Relaxed structures: Fm-3m GeTe(100) on F-43m SiC(100)

1 cell of GeTe(100) on 2 of SiC(100), with [01-1] along [001]; the film is strained by +3.5% and +3.5% in the plane and −0.2% along its normal. The learned potential PET-MAD placed the film on the substrate, for up to three pairs of terminations. DFT then relaxed up to 6 Å on each side of the interface, with the rest of the substrate held and the rest of the film rigid, and the same atoms of each slab alone.

The interface (18 C, 8 Ge, 18 Si and 8 Te atoms), relaxed in r2SCAN+rVV10:
52
Lattice="3.0762 3.0762 0 -3.0762 3.0762 0 0 0 56" pbc="T T F"
Si 1.528 1.548 6.56
C 1.538 2.413 8.203
C -1.538 3.746 8.199
Si 0 0.004 9.139
Si -0.002 3.078 9.14
C -0.082 1.541 10.245
C 0.082 4.617 10.244
Si 1.538 1.54 11.306
Si -1.538 1.54 11.377
C -1.538 3.093 12.426
C 1.538 3.063 12.426
Si 0 0 13.512
Si 0 3.076 13.512
C 0 1.538 14.599
C 0 4.614 14.599
Si -1.538 1.538 15.687
Si 1.538 1.538 15.687
C -1.538 3.076 16.775
C 1.538 3.076 16.775
Si 0 0 17.862
Si 0 3.076 17.862
C 0 1.538 18.95
C 0 4.614 18.95
Si -1.538 1.538 20.037
Si 1.538 1.538 20.037
C -1.537 3.076 21.127
C 1.538 3.076 21.128
Si 0 3.082 22.217
Si 0.001 6.147 22.214
C -0.001 1.535 23.291
C 0.001 4.618 23.322
Si -1.509 1.537 24.395
Si 1.51 1.537 24.394
C -1.509 3.076 25.477
C 1.511 3.075 25.477
Si 0.001 3.309 26.544
Ge 0.001 5.826 26.654
Te -0.023 1.606 28.464
Te 0.164 5.111 31.617
Ge 0.448 1.83 31.758
Te 0.166 2.014 34.514
Ge 0.166 5.09 34.514
Ge 0.166 2.014 37.481
Te 0.166 5.09 37.481
Te 0.166 2.014 40.447
Ge 0.166 5.09 40.447
Ge 0.166 2.014 43.413
Te 0.166 5.09 43.413
Te 0.302 1.886 46.561
Ge 0.075 5.173 46.655
Ge 0.038 2.133 49.308
Te 0.296 4.952 49.445

The strained slab of Fm-3m GeTe(100) alone (8 Ge and 8 Te atoms), relaxed in r2SCAN+rVV10:
16
Lattice="3.0762 3.0762 0 -3.0762 3.0762 0 0 0 34.56" pbc="T T F"
Te 0.305 1.863 6.823
Ge 0.059 5.184 7
Ge 0.101 2.065 9.598
Te 0.295 4.947 9.723
Te 0.195 1.971 12.834
Ge 0.195 5.047 12.834
Ge 0.195 1.971 15.801
Te 0.195 5.047 15.801
Te 0.195 1.971 18.767
Ge 0.195 5.047 18.767
Ge 0.195 1.971 21.734
Te 0.195 5.047 21.734
Te 0.33 1.843 24.881
Ge 0.103 5.13 24.975
Ge 0.066 2.09 27.628
Te 0.325 4.909 27.765
